Relaxed structures: I41/a BaWO4(001) on I41/amd BaCu2O2(001)

1 cell of BaWO4(001) on 1 of BaCu2O2(001), with [100] along [100]; the film is strained by +1.5% and +1.5% in the plane and −2.9% along its normal. The learned potential PET-MAD placed the film on the substrate, for up to three pairs of terminations. DFT then relaxed up to 6 Å on each side of the interface, with the rest of the substrate held and the rest of the film rigid, and the same atoms of each slab alone.

The interface (14 Ba, 16 Cu, 40 O and 6 W atoms), relaxed in r2SCAN+rVV10:
76
Lattice="5.6927 0 0 0 5.6927 0 0 0 50.4" pbc="T T F"
Ba 2.846 5.625 6.746
O 5.657 0.018 6.782
Cu 5.679 1.822 6.811
O 2.84 2.892 7.162
Cu 1.48 2.893 8.355
Cu 4.196 2.895 8.361
Ba 5.687 0.007 9.386
O 5.687 2.953 9.423
O 2.843 0.006 9.464
Cu 2.845 1.444 10.622
Cu 2.845 4.246 10.61
O 2.846 2.846 11.822
Ba 0 2.846 11.926
O 0 0 12.03
Cu 1.423 0 13.179
Cu 4.269 0 13.179
O 2.846 0 14.329
Ba 2.846 2.846 14.433
O 0 2.846 14.536
Cu 0 1.423 15.686
Cu 0 4.269 15.686
O 0 0 16.836
Ba 2.846 0 16.939
O 2.846 2.846 17.043
Cu 1.423 2.846 18.193
Cu 4.269 2.846 18.193
O 0 2.846 19.343
Ba 0 0 19.446
O 2.846 0 19.55
Cu 2.833 1.424 20.692
Cu 2.834 4.275 20.699
O 2.824 2.849 21.84
Ba 5.652 2.824 22.005
O 0.056 5.63 22.001
Cu 1.514 5.668 23.083
Cu 4.342 5.675 23.152
O 2.91 0.116 24.222
Ba 2.767 2.774 24.415
O 5.482 2.938 24.713
Cu 0.202 4.664 25.141
O 0.845 0.233 26.403
O 3.25 4.171 26.651
Ba 5.129 2.361 27.325
W 2.082 5.188 27.501
O 2.93 0.888 28.248
O 1.248 4.045 28.594
O 0.133 0.805 29.47
O 4.215 3.998 29.472
Ba 2.231 2.357 30.478
W 5.074 5.207 30.464
O 3.835 0.32 31.468
O 0.618 4.391 31.467
O 0.618 1.543 32.508
O 3.832 3.163 32.511
W 5.071 2.352 33.511
Ba 2.224 5.2 33.511
O 4.26 1.113 34.514
O 0.191 3.589 34.513
O 1.413 1.115 35.558
O 3.037 3.592 35.555
W 2.225 2.354 36.559
Ba 5.071 5.199 36.559
O 3.464 1.545 37.562
O 0.989 3.166 37.562
O 0.986 0.317 38.605
O 3.464 4.389 38.603
Ba 5.072 2.353 39.608
W 2.225 5.198 39.604
O 3.019 0.765 40.593
O 1.434 3.934 40.593
O 0.232 0.809 41.669
O 4.22 3.89 41.672
W 5.072 5.196 42.589
Ba 2.227 2.35 42.683
O 3.88 0.332 43.593
O 0.577 4.372 43.592

The strained slab of I41/a BaWO4(001) alone (6 Ba, 24 O and 6 W atoms), relaxed in r2SCAN+rVV10:
36
Lattice="5.6927 0 0 0 5.6927 0 0 0 30.24" pbc="T T F"
O 0.97 0.327 6.575
O 3.346 4.381 6.575
Ba 5.011 2.36 7.481
W 2.161 5.205 7.59
O 3.018 0.818 8.507
O 1.308 3.905 8.519
O 0.115 0.771 9.556
O 4.215 3.947 9.555
W 5.014 5.203 10.55
Ba 2.167 2.356 10.558
O 3.776 0.319 11.552
O 0.558 4.391 11.552
O 0.558 1.543 12.593
O 3.773 3.163 12.595
W 5.012 2.352 13.596
Ba 2.165 5.2 13.595
O 4.2 1.113 14.599
O 0.131 3.589 14.598
O 1.353 1.115 15.643
O 2.978 3.591 15.64
W 2.166 2.354 16.643
Ba 5.012 5.199 16.644
O 3.405 1.545 17.647
O 0.929 3.166 17.647
O 0.926 0.316 18.69
O 3.405 4.389 18.687
Ba 5.013 2.353 19.693
W 2.165 5.198 19.688
O 2.96 0.765 20.677
O 1.375 3.934 20.677
O 0.172 0.809 21.754
O 4.161 3.89 21.756
W 5.013 5.196 22.674
Ba 2.167 2.35 22.767
O 3.82 0.332 23.678
O 0.517 4.371 23.676
